Relaxed structures from a DFT study of NH3 adsorbed on Ir(111) precovered with 1.9 (MeCp) per nm²

They can include metastable forms and reference structures, such as a clean host or a free molecule. Learned potentials proposed many of the starting structures, and made any amorphous part.

A slab (C18H24Ir150N), relaxed in rev-vdW-DF2 with the first 100 atoms held:
193
Lattice="13.643 0 0 -6.8215 11.8152 0 0 0 27.5" pbc="T T F"
Ir 1.364 0.788 6
Ir 4.093 0.788 6
Ir 6.821 0.788 6
Ir 9.55 0.788 6
Ir 12.279 0.788 6
Ir 0 3.151 6
Ir 2.729 3.151 6
Ir 5.457 3.151 6
Ir 8.186 3.151 6
Ir 10.914 3.151 6
Ir -1.364 5.514 6
Ir 1.364 5.514 6
Ir 4.093 5.514 6
Ir 6.822 5.514 6
Ir 9.55 5.514 6
Ir -2.729 7.877 6
Ir 0 7.877 6
Ir 2.729 7.877 6
Ir 5.457 7.877 6
Ir 8.186 7.877 6
Ir -4.093 10.24 6
Ir -1.364 10.24 6
Ir 1.364 10.24 6
Ir 4.093 10.24 6
Ir 6.822 10.24 6
Ir 0 0 8.228
Ir 2.729 0 8.228
Ir 5.457 0 8.228
Ir 8.186 0 8.228
Ir 10.914 0 8.228
Ir -1.364 2.363 8.228
Ir 1.364 2.363 8.228
Ir 4.093 2.363 8.228
Ir 6.822 2.363 8.228
Ir 9.55 2.363 8.228
Ir -2.729 4.726 8.228
Ir 0 4.726 8.228
Ir 2.729 4.726 8.228
Ir 5.457 4.726 8.228
Ir 8.186 4.726 8.228
Ir -4.093 7.089 8.228
Ir -1.364 7.089 8.228
Ir 1.364 7.089 8.228
Ir 4.093 7.089 8.228
Ir 6.821 7.089 8.228
Ir -5.457 9.452 8.228
Ir -2.729 9.452 8.228
Ir 0 9.452 8.228
Ir 2.729 9.452 8.228
Ir 5.457 9.452 8.228
Ir 0 1.575 10.456
Ir 2.729 1.575 10.456
Ir 5.457 1.575 10.456
Ir 8.186 1.575 10.456
Ir 10.914 1.575 10.456
Ir -1.364 3.938 10.456
Ir 1.364 3.938 10.456
Ir 4.093 3.938 10.456
Ir 6.822 3.938 10.456
Ir 9.55 3.938 10.456
Ir -2.729 6.301 10.456
Ir 0 6.301 10.456
Ir 2.729 6.301 10.456
Ir 5.457 6.301 10.456
Ir 8.186 6.301 10.456
Ir -4.093 8.665 10.456
Ir -1.364 8.665 10.456
Ir 1.364 8.665 10.456
Ir 4.093 8.665 10.456
Ir 6.821 8.665 10.456
Ir -5.457 11.027 10.456
Ir -2.729 11.027 10.456
Ir 0 11.027 10.456
Ir 2.729 11.027 10.456
Ir 5.457 11.027 10.456
Ir 1.364 0.788 12.684
Ir 4.093 0.788 12.684
Ir 6.821 0.788 12.684
Ir 9.55 0.788 12.684
Ir 12.279 0.788 12.684
Ir 0 3.151 12.684
Ir 2.729 3.151 12.684
Ir 5.457 3.151 12.684
Ir 8.186 3.151 12.684
Ir 10.914 3.151 12.684
Ir -1.364 5.514 12.684
Ir 1.364 5.514 12.684
Ir 4.093 5.514 12.684
Ir 6.822 5.514 12.684
Ir 9.55 5.514 12.684
Ir -2.729 7.877 12.684
Ir 0 7.877 12.684
Ir 2.729 7.877 12.684
Ir 5.457 7.877 12.684
Ir 8.186 7.877 12.684
Ir -4.093 10.24 12.684
Ir -1.364 10.24 12.684
Ir 1.364 10.24 12.684
Ir 4.093 10.24 12.684
Ir 6.822 10.24 12.684
Ir 2.721 0.014 14.918
Ir 5.452 0.003 14.894
Ir 10.924 0.001 14.923
Ir 1.381 2.353 14.909
Ir 4.088 2.365 14.909
Ir 6.811 2.362 14.89
Ir 9.557 2.361 14.908
Ir 12.274 2.356 14.909
Ir -2.724 4.731 14.895
Ir 0.007 4.742 14.915
Ir 2.741 4.718 14.908
Ir 5.439 4.724 14.92
Ir 8.181 4.729 14.881
Ir -4.086 7.093 14.894
Ir -1.36 7.09 14.91
Ir 1.352 7.081 14.907
Ir 4.095 7.102 14.907
Ir 6.82 7.11 14.908
Ir -0.018 9.441 14.911
Ir 2.74 9.437 14.919
Ir 8.176 9.439 14.918
Ir -2.713 9.452 14.918
Ir 5.456 9.45 14.91
Ir 1.365 11.814 14.887
Ir 6.822 11.806 14.897
Ir -1.357 3.914 17.048
Ir 1.348 3.948 17.049
Ir 6.858 3.958 17.048
Ir 1.379 8.672 17.05
Ir -0.004 1.573 17.06
Ir 5.486 1.567 17.133
Ir 8.176 1.57 17.069
Ir 10.905 1.591 17.15
Ir 9.528 3.954 17.072
Ir -2.753 6.279 17.134
Ir 2.727 6.301 17.06
Ir 5.457 6.285 17.051
Ir 8.2 6.286 17.055
Ir -4.102 8.669 17.054
Ir -5.448 11.034 17.062
Ir -2.727 11.017 17.056
Ir 2.68 11.037 17.05
Ir 5.466 11.045 17.14
Ir 0.005 11.052 17.063
Ir 2.704 1.56 17.307
Ir 4.097 3.958 17.287
Ir 0.016 6.291 17.29
Ir -1.372 8.7 17.3
Ir 4.071 8.658 17.288
Ir 6.854 8.65 17.302
C 5.02 1.853 19.182
C -2.267 6.546 19.184
C 5.46 10.472 19.187
C 3.651 1.264 19.277
N 10.83 1.675 19.304
C 4.804 3.331 19.27
C 3.393 3.608 19.328
C -0.875 6.002 19.273
C 0.065 7.09 19.326
C -2.099 8.027 19.274
C 4.739 8.187 19.322
C 4.278 9.55 19.272
C 6.649 9.569 19.279
C 2.655 2.303 19.369
C 6.237 8.191 19.364
C -0.703 8.378 19.365
H 10.31 2.523 19.556
H 3.492 0.26 19.679
H 10.335 0.856 19.671
H 11.778 1.724 19.692
H 5.573 3.993 19.672
H -0.676 5.009 19.681
H -2.891 8.664 19.675
H 3.323 9.878 19.688
H 7.597 9.925 19.689
H 5.809 1.417 19.809
H 2.963 4.503 19.785
H -3.035 6.083 19.816
H 6.728 6.133 19.843
H 1.055 7.022 19.781
H 4.174 7.367 19.772
H 0.638 2.902 19.875
H 0.811 9.85 19.852
H 5.47 11.335 19.867
H 0.971 1.162 20.084
H 8.065 7.281 20.062
H -0.859 10.409 20.079
C 1.399 2.17 20.19
C 6.978 7.155 20.166
C -0.194 9.539 20.176
H 6.711 7.26 21.235
H -0.145 9.25 21.243
H 1.634 2.346 21.256

A slab (C18H24Ir150N), relaxed in rev-vdW-DF2 with the first 100 atoms held:
193
Lattice="13.643 0 0 -6.8215 11.8152 0 0 0 27.5" pbc="T T F"
Ir 1.364 0.788 6
Ir 4.093 0.788 6
Ir 6.821 0.788 6
Ir 9.55 0.788 6
Ir 12.279 0.788 6
Ir 0 3.151 6
Ir 2.729 3.151 6
Ir 5.457 3.151 6
Ir 8.186 3.151 6
Ir 10.914 3.151 6
Ir -1.364 5.514 6
Ir 1.364 5.514 6
Ir 4.093 5.514 6
Ir 6.822 5.514 6
Ir 9.55 5.514 6
Ir -2.729 7.877 6
Ir 0 7.877 6
Ir 2.729 7.877 6
Ir 5.457 7.877 6
Ir 8.186 7.877 6
Ir -4.093 10.24 6
Ir -1.364 10.24 6
Ir 1.364 10.24 6
Ir 4.093 10.24 6
Ir 6.822 10.24 6
Ir 0 0 8.228
Ir 2.729 0 8.228
Ir 5.457 0 8.228
Ir 8.186 0 8.228
Ir 10.914 0 8.228
Ir -1.364 2.363 8.228
Ir 1.364 2.363 8.228
Ir 4.093 2.363 8.228
Ir 6.822 2.363 8.228
Ir 9.55 2.363 8.228
Ir -2.729 4.726 8.228
Ir 0 4.726 8.228
Ir 2.729 4.726 8.228
Ir 5.457 4.726 8.228
Ir 8.186 4.726 8.228
Ir -4.093 7.089 8.228
Ir -1.364 7.089 8.228
Ir 1.364 7.089 8.228
Ir 4.093 7.089 8.228
Ir 6.821 7.089 8.228
Ir -5.457 9.452 8.228
Ir -2.729 9.452 8.228
Ir 0 9.452 8.228
Ir 2.729 9.452 8.228
Ir 5.457 9.452 8.228
Ir 0 1.575 10.456
Ir 2.729 1.575 10.456
Ir 5.457 1.575 10.456
Ir 8.186 1.575 10.456
Ir 10.914 1.575 10.456
Ir -1.364 3.938 10.456
Ir 1.364 3.938 10.456
Ir 4.093 3.938 10.456
Ir 6.822 3.938 10.456
Ir 9.55 3.938 10.456
Ir -2.729 6.301 10.456
Ir 0 6.301 10.456
Ir 2.729 6.301 10.456
Ir 5.457 6.301 10.456
Ir 8.186 6.301 10.456
Ir -4.093 8.665 10.456
Ir -1.364 8.665 10.456
Ir 1.364 8.665 10.456
Ir 4.093 8.665 10.456
Ir 6.821 8.665 10.456
Ir -5.457 11.027 10.456
Ir -2.729 11.027 10.456
Ir 0 11.027 10.456
Ir 2.729 11.027 10.456
Ir 5.457 11.027 10.456
Ir 1.364 0.788 12.684
Ir 4.093 0.788 12.684
Ir 6.821 0.788 12.684
Ir 9.55 0.788 12.684
Ir 12.279 0.788 12.684
Ir 0 3.151 12.684
Ir 2.729 3.151 12.684
Ir 5.457 3.151 12.684
Ir 8.186 3.151 12.684
Ir 10.914 3.151 12.684
Ir -1.364 5.514 12.684
Ir 1.364 5.514 12.684
Ir 4.093 5.514 12.684
Ir 6.822 5.514 12.684
Ir 9.55 5.514 12.684
Ir -2.729 7.877 12.684
Ir 0 7.877 12.684
Ir 2.729 7.877 12.684
Ir 5.457 7.877 12.684
Ir 8.186 7.877 12.684
Ir -4.093 10.24 12.684
Ir -1.364 10.24 12.684
Ir 1.364 10.24 12.684
Ir 4.093 10.24 12.684
Ir 6.822 10.24 12.684
Ir 0.004 0 14.888
Ir 8.186 0.002 14.897
Ir 10.918 0.012 14.905
Ir 1.371 2.36 14.909
Ir 4.088 2.354 14.905
Ir 6.833 2.359 14.895
Ir 9.553 2.364 14.909
Ir 12.261 2.355 14.898
Ir -0.008 4.731 14.888
Ir 2.732 4.729 14.899
Ir 5.463 4.727 14.888
Ir 8.208 4.72 14.916
Ir 10.902 4.722 14.909
Ir -4.086 7.106 14.906
Ir -1.363 7.109 14.9
Ir 1.374 7.104 14.91
Ir 4.079 7.098 14.907
Ir 6.824 7.093 14.883
Ir -5.441 9.444 14.907
Ir 2.727 9.443 14.914
Ir 5.436 9.443 14.923
Ir -2.726 9.452 14.913
Ir -4.082 11.813 14.926
Ir -1.366 11.806 14.901
Ir 0.002 9.427 14.961
Ir -1.329 3.957 17.044
Ir -2.727 6.293 17.045
Ir 2.736 11.046 17.034
Ir 0.001 1.569 17.066
Ir 2.719 1.597 17.147
Ir 5.467 1.588 17.071
Ir 1.351 3.957 17.066
Ir 4.106 3.952 17.064
Ir 6.787 3.954 17.055
Ir -0.014 6.27 17.052
Ir 2.728 6.271 17.134
Ir 5.488 6.282 17.056
Ir 8.163 6.311 17.061
Ir 6.822 8.656 17.07
Ir -5.499 11.04 17.054
Ir 5.485 11.042 17.065
Ir -2.711 11.054 17.139
Ir 0.009 11.064 17.053
Ir 8.157 1.572 17.158
Ir 10.933 1.559 17.276
Ir 9.542 3.968 17.272
Ir -4.146 8.663 17.298
Ir -1.372 8.652 17.282
Ir 1.364 8.684 17.272
Ir 4.145 8.675 17.272
C 8.651 1.869 19.214
C 2.744 6.825 19.201
C 3.946 7.724 19.247
C -2.691 10.474 19.184
C 10.036 1.285 19.261
N 2.699 1.69 19.303
C 11.021 2.333 19.308
C 8.887 3.357 19.259
C 10.298 3.634 19.305
C 1.582 7.777 19.254
C -2.098 8.154 19.318
C 2.052 9.134 19.305
C 3.541 9.101 19.307
C -1.563 9.489 19.269
C -3.925 9.636 19.267
C -3.592 8.237 19.362
H 2.209 2.548 19.575
H 4.898 7.356 19.638
H 10.202 0.29 19.678
H 2.207 0.88 19.693
H 3.663 1.726 19.652
H 8.124 4.02 19.675
H 10.744 4.525 19.747
H 0.63 7.45 19.677
H -0.607 9.774 19.71
H -4.867 10.032 19.658
H 12.012 2.231 19.751
H 9.384 6.228 19.831
H -1.58 7.298 19.758
H 4.138 9.89 19.769
H 1.508 9.958 19.769
H -2.619 11.335 19.863
H 3.594 5.021 20.041
H 7.492 0.248 20.074
H 6.671 1.821 20.081
H 1.809 5.073 20.056
H 8.172 7.493 20.105
C 7.647 1.328 20.214
C 2.721 5.676 20.192
C 9.244 7.262 20.175
H 2.74 6.058 21.231
H -4.093 7.321 21.237
H 7.995 1.504 21.251

A slab (C18H24Ir150N), relaxed in rev-vdW-DF2 with the first 100 atoms held:
193
Lattice="13.643 0 0 -6.8215 11.8152 0 0 0 27.5" pbc="T T F"
Ir 1.364 0.788 6
Ir 4.093 0.788 6
Ir 6.821 0.788 6
Ir 9.55 0.788 6
Ir 12.279 0.788 6
Ir 0 3.151 6
Ir 2.729 3.151 6
Ir 5.457 3.151 6
Ir 8.186 3.151 6
Ir 10.914 3.151 6
Ir -1.364 5.514 6
Ir 1.364 5.514 6
Ir 4.093 5.514 6
Ir 6.822 5.514 6
Ir 9.55 5.514 6
Ir -2.729 7.877 6
Ir 0 7.877 6
Ir 2.729 7.877 6
Ir 5.457 7.877 6
Ir 8.186 7.877 6
Ir -4.093 10.24 6
Ir -1.364 10.24 6
Ir 1.364 10.24 6
Ir 4.093 10.24 6
Ir 6.822 10.24 6
Ir 0 0 8.228
Ir 2.729 0 8.228
Ir 5.457 0 8.228
Ir 8.186 0 8.228
Ir 10.914 0 8.228
Ir -1.364 2.363 8.228
Ir 1.364 2.363 8.228
Ir 4.093 2.363 8.228
Ir 6.822 2.363 8.228
Ir 9.55 2.363 8.228
Ir -2.729 4.726 8.228
Ir 0 4.726 8.228
Ir 2.729 4.726 8.228
Ir 5.457 4.726 8.228
Ir 8.186 4.726 8.228
Ir -4.093 7.089 8.228
Ir -1.364 7.089 8.228
Ir 1.364 7.089 8.228
Ir 4.093 7.089 8.228
Ir 6.821 7.089 8.228
Ir -5.457 9.452 8.228
Ir -2.729 9.452 8.228
Ir 0 9.452 8.228
Ir 2.729 9.452 8.228
Ir 5.457 9.452 8.228
Ir 0 1.575 10.456
Ir 2.729 1.575 10.456
Ir 5.457 1.575 10.456
Ir 8.186 1.575 10.456
Ir 10.914 1.575 10.456
Ir -1.364 3.938 10.456
Ir 1.364 3.938 10.456
Ir 4.093 3.938 10.456
Ir 6.822 3.938 10.456
Ir 9.55 3.938 10.456
Ir -2.729 6.301 10.456
Ir 0 6.301 10.456
Ir 2.729 6.301 10.456
Ir 5.457 6.301 10.456
Ir 8.186 6.301 10.456
Ir -4.093 8.665 10.456
Ir -1.364 8.665 10.456
Ir 1.364 8.665 10.456
Ir 4.093 8.665 10.456
Ir 6.821 8.665 10.456
Ir -5.457 11.027 10.456
Ir -2.729 11.027 10.456
Ir 0 11.027 10.456
Ir 2.729 11.027 10.456
Ir 5.457 11.027 10.456
Ir 1.364 0.788 12.684
Ir 4.093 0.788 12.684
Ir 6.821 0.788 12.684
Ir 9.55 0.788 12.684
Ir 12.279 0.788 12.684
Ir 0 3.151 12.684
Ir 2.729 3.151 12.684
Ir 5.457 3.151 12.684
Ir 8.186 3.151 12.684
Ir 10.914 3.151 12.684
Ir -1.364 5.514 12.684
Ir 1.364 5.514 12.684
Ir 4.093 5.514 12.684
Ir 6.822 5.514 12.684
Ir 9.55 5.514 12.684
Ir -2.729 7.877 12.684
Ir 0 7.877 12.684
Ir 2.729 7.877 12.684
Ir 5.457 7.877 12.684
Ir 8.186 7.877 12.684
Ir -4.093 10.24 12.684
Ir -1.364 10.24 12.684
Ir 1.364 10.24 12.684
Ir 4.093 10.24 12.684
Ir 6.822 10.24 12.684
Ir -1.367 2.368 14.898
Ir 1.362 2.371 14.91
Ir 4.095 2.353 14.896
Ir 6.825 2.351 14.893
Ir 9.544 2.376 14.917
Ir -0.005 4.718 14.923
Ir 2.725 4.722 14.907
Ir 5.462 4.728 14.883
Ir 8.205 4.716 14.908
Ir 10.911 4.728 14.91
Ir -4.08 7.081 14.907
Ir -1.384 7.086 14.915
Ir 1.365 7.09 14.886
Ir 4.097 7.11 14.9
Ir 6.823 7.108 14.911
Ir 2.742 9.444 14.908
Ir 5.46 9.449 14.911
Ir 8.178 9.44 14.915
Ir -2.725 9.466 14.909
Ir -0.002 9.474 14.913
Ir -4.084 11.801 14.913
Ir -1.363 11.809 14.912
Ir 1.355 11.801 14.915
Ir 4.096 11.812 14.901
Ir 6.818 11.811 14.897
Ir 2.707 1.582 17.048
Ir 5.457 6.26 17.04
Ir 8.168 6.31 17.042
Ir -0.004 1.568 17.069
Ir 5.453 1.608 17.135
Ir 8.197 1.57 17.06
Ir 10.916 1.552 17.054
Ir -1.357 3.921 17.136
Ir 1.378 3.939 17.149
Ir 4.116 3.945 17.066
Ir 6.798 3.939 17.057
Ir 0.029 6.337 17.051
Ir 2.714 6.307 17.065
Ir -1.364 8.645 17.055
Ir 1.371 8.643 17.063
Ir -4.095 8.664 17.064
Ir -5.444 11.038 17.055
Ir 2.716 11.031 17.053
Ir 5.458 11.06 17.142
Ir 9.515 3.915 17.297
Ir -2.731 6.318 17.292
Ir 4.068 8.65 17.308
Ir 6.839 8.655 17.285
Ir -2.749 11.02 17.283
Ir 0.025 11.015 17.315
C 5.434 1.055 19.185
C -1.852 4.212 19.183
C 5.482 10.503 19.186
C 4.256 0.134 19.267
C 6.624 0.156 19.286
C 10.42 3.623 19.271
N 1.483 3.933 19.302
C -2.07 5.693 19.275
C 10.16 5.967 19.323
C 6.197 8.219 19.327
C 4.291 9.606 19.28
C 6.657 9.58 19.27
C -2.107 10.586 19.325
C 9.424 4.661 19.36
C 4.698 8.226 19.371
C -0.609 10.592 19.374
H 2.476 3.938 19.561
H 3.295 0.467 19.661
H 7.572 0.515 19.694
H 10.263 2.62 19.675
H 1.038 3.083 19.663
H 1.027 4.767 19.686
H -1.313 6.359 19.695
H 7.617 9.915 19.666
H 3.347 9.972 19.69
H 5.422 1.953 19.817
H 7.368 5.196 19.821
H -3.915 6.863 19.775
H 6.759 7.403 19.784
H -2.673 9.769 19.777
H 5.494 11.4 19.818
H -1.108 3.77 19.86
H 4.251 6.173 19.888
H -0.136 8.535 19.861
H 7.768 3.487 20.087
H 2.879 7.297 20.07
H 1.203 9.675 20.109
C 8.159 4.512 20.164
C 3.967 7.194 20.189
C 0.114 9.556 20.191
H 8.373 4.729 21.228
H 4.222 7.327 21.257
H -0.172 9.661 21.254

A slab (C18H24Ir150N), relaxed in rev-vdW-DF2 with the first 100 atoms held:
193
Lattice="13.643 0 0 -6.8215 11.8152 0 0 0 27.5" pbc="T T F"
Ir 1.364 0.788 6
Ir 4.093 0.788 6
Ir 6.821 0.788 6
Ir 9.55 0.788 6
Ir 12.279 0.788 6
Ir 0 3.151 6
Ir 2.729 3.151 6
Ir 5.457 3.151 6
Ir 8.186 3.151 6
Ir 10.914 3.151 6
Ir -1.364 5.514 6
Ir 1.364 5.514 6
Ir 4.093 5.514 6
Ir 6.822 5.514 6
Ir 9.55 5.514 6
Ir -2.729 7.877 6
Ir 0 7.877 6
Ir 2.729 7.877 6
Ir 5.457 7.877 6
Ir 8.186 7.877 6
Ir -4.093 10.24 6
Ir -1.364 10.24 6
Ir 1.364 10.24 6
Ir 4.093 10.24 6
Ir 6.822 10.24 6
Ir 0 0 8.228
Ir 2.729 0 8.228
Ir 5.457 0 8.228
Ir 8.186 0 8.228
Ir 10.914 0 8.228
Ir -1.364 2.363 8.228
Ir 1.364 2.363 8.228
Ir 4.093 2.363 8.228
Ir 6.822 2.363 8.228
Ir 9.55 2.363 8.228
Ir -2.729 4.726 8.228
Ir 0 4.726 8.228
Ir 2.729 4.726 8.228
Ir 5.457 4.726 8.228
Ir 8.186 4.726 8.228
Ir -4.093 7.089 8.228
Ir -1.364 7.089 8.228
Ir 1.364 7.089 8.228
Ir 4.093 7.089 8.228
Ir 6.821 7.089 8.228
Ir -5.457 9.452 8.228
Ir -2.729 9.452 8.228
Ir 0 9.452 8.228
Ir 2.729 9.452 8.228
Ir 5.457 9.452 8.228
Ir 0 1.575 10.456
Ir 2.729 1.575 10.456
Ir 5.457 1.575 10.456
Ir 8.186 1.575 10.456
Ir 10.914 1.575 10.456
Ir -1.364 3.938 10.456
Ir 1.364 3.938 10.456
Ir 4.093 3.938 10.456
Ir 6.822 3.938 10.456
Ir 9.55 3.938 10.456
Ir -2.729 6.301 10.456
Ir 0 6.301 10.456
Ir 2.729 6.301 10.456
Ir 5.457 6.301 10.456
Ir 8.186 6.301 10.456
Ir -4.093 8.665 10.456
Ir -1.364 8.665 10.456
Ir 1.364 8.665 10.456
Ir 4.093 8.665 10.456
Ir 6.821 8.665 10.456
Ir -5.457 11.027 10.456
Ir -2.729 11.027 10.456
Ir 0 11.027 10.456
Ir 2.729 11.027 10.456
Ir 5.457 11.027 10.456
Ir 1.364 0.788 12.684
Ir 4.093 0.788 12.684
Ir 6.821 0.788 12.684
Ir 9.55 0.788 12.684
Ir 12.279 0.788 12.684
Ir 0 3.151 12.684
Ir 2.729 3.151 12.684
Ir 5.457 3.151 12.684
Ir 8.186 3.151 12.684
Ir 10.914 3.151 12.684
Ir -1.364 5.514 12.684
Ir 1.364 5.514 12.684
Ir 4.093 5.514 12.684
Ir 6.822 5.514 12.684
Ir 9.55 5.514 12.684
Ir -2.729 7.877 12.684
Ir 0 7.877 12.684
Ir 2.729 7.877 12.684
Ir 5.457 7.877 12.684
Ir 8.186 7.877 12.684
Ir -4.093 10.24 12.684
Ir -1.364 10.24 12.684
Ir 1.364 10.24 12.684
Ir 4.093 10.24 12.684
Ir 6.822 10.24 12.684
Ir 2.721 0.015 14.916
Ir 5.453 0.006 14.895
Ir 8.187 0 14.886
Ir 10.927 0.001 14.924
Ir 1.376 2.354 14.907
Ir 4.087 2.366 14.91
Ir 6.81 2.362 14.893
Ir 9.558 2.36 14.909
Ir 12.274 2.356 14.912
Ir -2.723 4.731 14.898
Ir 0.008 4.742 14.914
Ir 2.739 4.719 14.908
Ir 5.439 4.726 14.921
Ir 8.181 4.728 14.883
Ir -4.085 7.091 14.896
Ir -1.36 7.09 14.911
Ir 1.353 7.082 14.904
Ir 4.095 7.099 14.904
Ir 6.82 7.105 14.902
Ir -0.013 9.444 14.904
Ir 2.745 9.433 14.922
Ir 5.457 9.449 14.914
Ir 8.178 9.441 14.914
Ir -2.711 9.452 14.916
Ir 6.819 11.808 14.901
Ir 1.345 3.945 17.048
Ir 1.376 8.674 17.047
Ir 2.684 11.04 17.046
Ir -0.004 1.571 17.069
Ir 8.175 1.571 17.069
Ir -1.359 3.915 17.051
Ir 6.857 3.958 17.051
Ir 9.53 3.954 17.071
Ir 2.725 6.303 17.057
Ir 5.458 6.287 17.05
Ir 8.201 6.285 17.058
Ir -4.101 8.669 17.05
Ir -5.448 11.037 17.059
Ir -2.725 11.017 17.054
Ir 0.005 11.053 17.064
Ir 5.486 1.564 17.151
Ir 10.904 1.589 17.155
Ir -2.756 6.285 17.153
Ir 5.459 11.039 17.162
Ir 2.712 1.56 17.28
Ir 4.106 3.962 17.276
Ir 0.013 6.281 17.281
Ir -1.373 8.697 17.274
Ir 4.058 8.665 17.311
Ir 6.855 8.657 17.262
C 5 1.843 19.211
C -2.271 6.583 19.212
C 5.474 10.407 19.205
C 3.604 1.284 19.261
N 10.874 1.683 19.31
C 2.64 2.351 19.313
C 4.793 3.333 19.259
C 3.388 3.64 19.313
C -0.879 6.014 19.262
C 0.094 7.074 19.311
C -2.051 8.072 19.256
C 4.778 8.118 19.314
C 6.264 8.142 19.295
C -0.644 8.369 19.308
C 4.291 9.476 19.329
C 6.678 9.519 19.262
H 10.291 2.484 19.575
H 3.425 0.287 19.672
H 10.478 0.829 19.714
H 11.83 1.823 19.653
H 5.571 3.983 19.666
H -0.705 5.018 19.676
H 6.855 7.327 19.716
H -2.821 8.729 19.67
H 7.631 9.877 19.659
H 2.592 10.789 19.702
H 1.648 2.264 19.759
H 2.97 4.542 19.763
H 1.082 6.978 19.764
H 4.23 7.286 19.764
H -0.223 9.273 19.752
H 5.492 11.262 19.898
H 6.096 0.178 20.06
H 6.989 1.714 20.057
H 10.247 4.947 20.085
H 9.388 6.495 20.075
H 2.317 9.097 20.121
C 3.08 9.889 20.12
C 5.994 1.266 20.201
C -3.266 6.033 20.215
H 5.663 1.46 21.24
H -2.925 6.228 21.25
H 3.376 10.096 21.167
